Relaxed crystal structures

NbHSe2 (P63/mmc), relaxed in vdW-DF-cx:
{"group": "P6_3/mmc", "cell": {"a": 3.406, "c": 13.315}, "sites": [["Nb", "2b", 0, 0, 0.25], ["H", "2d", "1/3", "2/3", 0.75], ["Se", "4f", "1/3", "2/3", 0.1175]]}

NbHSe2 (R3m), relaxed in vdW-DF-cx:
{"group": "R3m", "cell": {"a": 3.405, "c": 19.728}, "sites": [["Nb", "3a", 0, 0, 0], ["H", "3a", 0, 0, 0.6671], ["Se", "3a", 0, 0, 0.244], ["Se", "3a", 0, 0, 0.423]]}

NbHSe2 (P63/mmc), relaxed in optB88-vdW:
{"group": "P6_3/mmc", "cell": {"a": 3.442, "c": 13.48}, "sites": [["Nb", "2c", "1/3", "2/3", 0.25], ["H", "2b", 0, 0, 0.25], ["Se", "4f", "1/3", "2/3", 0.6182]]}

NbSe2F2 (C2/m), relaxed in vdW-DF-cx:
{"group": "C2/m", "cell": {"a": 5.395, "b": 10.654, "c": 7.451, "beta": 111.11}, "sites": [["Nb", "4g", 0, 0.1394, 0], ["Se", "4i", 0.4291, 0, 0.1669], ["Se", "4i", 0.1116, 0, 0.3101], ["F", "8j", 0.2694, 0.2844, 0.1547]]}

NbSeCl (R3m), relaxed in vdW-DF-cx:
{"group": "R3m", "cell": {"a": 3.313, "c": 19.465}, "sites": [["Nb", "3a", 0, 0, 0], ["Se", "3a", 0, 0, 0.2452], ["Cl", "3a", 0, 0, 0.4177]]}

NbSeCl (R3m), relaxed in PBE:
{"group": "R3m", "cell": {"a": 3.356, "c": 22.245}, "sites": [["Nb", "3a", 0, 0, 0], ["Se", "3a", 0, 0, 0.2565], ["Cl", "3a", 0, 0, 0.4074]]}

NbSeCl (P-3m1), relaxed in vdW-DF-cx:
{"group": "P-3m1", "cell": {"a": 3.31, "c": 25.865}, "sites": [["Nb", "2d", "1/3", "2/3", 0.1257], ["Nb", "2d", "1/3", "2/3", 0.6229], ["Se", "2d", "1/3", "2/3", 0.9407], ["Se", "2d", "1/3", "2/3", 0.3107], ["Cl", "2d", "1/3", "2/3", 0.8106], ["Cl", "2d", "1/3", "2/3", 0.441]]}

NbSeCl (P-3m1), relaxed in vdW-DF-cx:
{"group": "P-3m1", "cell": {"a": 3.311, "c": 12.928}, "sites": [["Nb", "2d", "1/3", "2/3", 0.2534], ["Se", "2d", "1/3", "2/3", 0.8796], ["Cl", "2d", "1/3", "2/3", 0.619]]}
